Relaxed crystal structures

BaLaAlO4 (I4mm), relaxed in r2SCAN:
{"group": "I4mm", "cell": {"a": 3.851, "c": 12.828}, "sites": [["Ba", "2a", 0, 0, 0.356], ["La", "2a", 0, 0, 0.6389], ["Al", "2a", 0, 0, 0.0003], ["O", "2a", 0, 0, 0.155], ["O", "2a", 0, 0, 0.8421], ["O", "4b", 0, 0.5, 1.0105]]}

CaYAlO4 (Cmc21), relaxed in r2SCAN:
{"group": "Cmc2_1", "cell": {"a": 5.141, "b": 11.77, "c": 5.201}, "sites": [["Al", "4a", 0, 0.2462, 0], ["Y", "4a", 0, 0.6106, 0.9878], ["Ca", "4a", 0, 0.8956, 0.0076], ["O", "4a", 0, 0.4232, 0.0458], ["O", "4a", 0, 0.085, 0.9716], ["O", "8b", 0.2513, 0.2397, 0.2501]]}

CaLuAlO4 (Aem2), relaxed in r2SCAN:
{"group": "Aem2", "cell": {"a": 5.232, "b": 5.133, "c": 11.512}, "sites": [["Ca", "4c", 0.2421, 0.25, 0.358], ["Lu", "4c", 0.2706, 0.25, 0.6435], ["Al", "4c", 0.2495, 0.25, 0.9984], ["O", "4c", 0.3095, 0.25, 0.1691], ["O", "4c", 0.2093, 0.25, 0.8296], ["O", "4a", 0, 0, 0.0239], ["O", "4b", 0.5, 0, 0.9936]]}

CaLuAlO4 (C2), relaxed in r2SCAN:
{"group": "C2", "cell": {"a": 5.148, "b": 11.505, "c": 5.23, "beta": 89.91}, "sites": [["Ca", "4c", 0.2503, 0.358, 0.242], ["Lu", "4c", 0.2363, 0.6434, 0.2704], ["Al", "4c", 0.249, 0.9984, 0.2494], ["O", "4c", 0.2717, 0.1689, 0.3084], ["O", "4c", 0.2461, 0.8296, 0.21], ["O", "2a", 0, 0.0274, 0], ["O", "2a", 0, 0.5197, 0], ["O", "2b", 0, -0.0019, 0.5], ["O", "2b", 0, 0.4895, 0.5]]}

CaAlAcO4 (I4mm), relaxed in r2SCAN:
{"group": "I4mm", "cell": {"a": 3.717, "c": 12.94}, "sites": [["Ca", "2a", 0, 0, 0.358], ["Ac", "2a", 0, 0, 0.642], ["Al", "2a", 0, 0, 0.9759], ["O", "2a", 0, 0, 0.1758], ["O", "2a", 0, 0, 0.8354], ["O", "4b", 0, 0.5, 0.9948]]}

YbYAlO4 (I4mm), relaxed in r2SCAN:
{"group": "I4mm", "cell": {"a": 3.645, "c": 11.832}, "sites": [["Yb", "2a", 0, 0, 0.358], ["Y", "2a", 0, 0, 0.6452], ["Al", "2a", 0, 0, -0.0015], ["O", "2a", 0, 0, 0.1684], ["O", "2a", 0, 0, 0.8334], ["O", "4b", 0, 0.5, 0.0064]]}

CaLuAlO4 (P4/nmm), relaxed in r2SCAN:
{"group": "P4/nmm", "origin": 2, "cell": {"a": 3.682, "c": 11.942}, "sites": [["Ca", "2c", 0.25, 0.25, 0.3945], ["Lu", "2c", 0.25, 0.25, 0.0966], ["Al", "2c", 0.25, 0.25, 0.7332], ["O", "2c", 0.25, 0.25, 0.5839], ["O", "4f", 0.75, 0.25, 0.2374], ["O", "2a", 0.75, 0.25, 0]]}

CaLuAlO4 (Pc), relaxed in r2SCAN:
{"group": "Pc", "cell": {"a": 6.318, "b": 5.23, "c": 5.139, "beta": 114.22}, "sites": [["Ca", "2a", 0.716, 0.2425, 0.618], ["Lu", "2a", 0.2878, 0.2701, 0.8896], ["Al", "2a", 0.9969, 0.2496, 0.2551], ["O", "2a", 0.3381, 0.3103, 0.4398], ["O", "2a", 0.6597, 0.2086, 0.0861], ["O", "2a", 0.0486, 0.0109, 1.021], ["O", "2a", 0.9862, 0.5088, 0.0095]]}
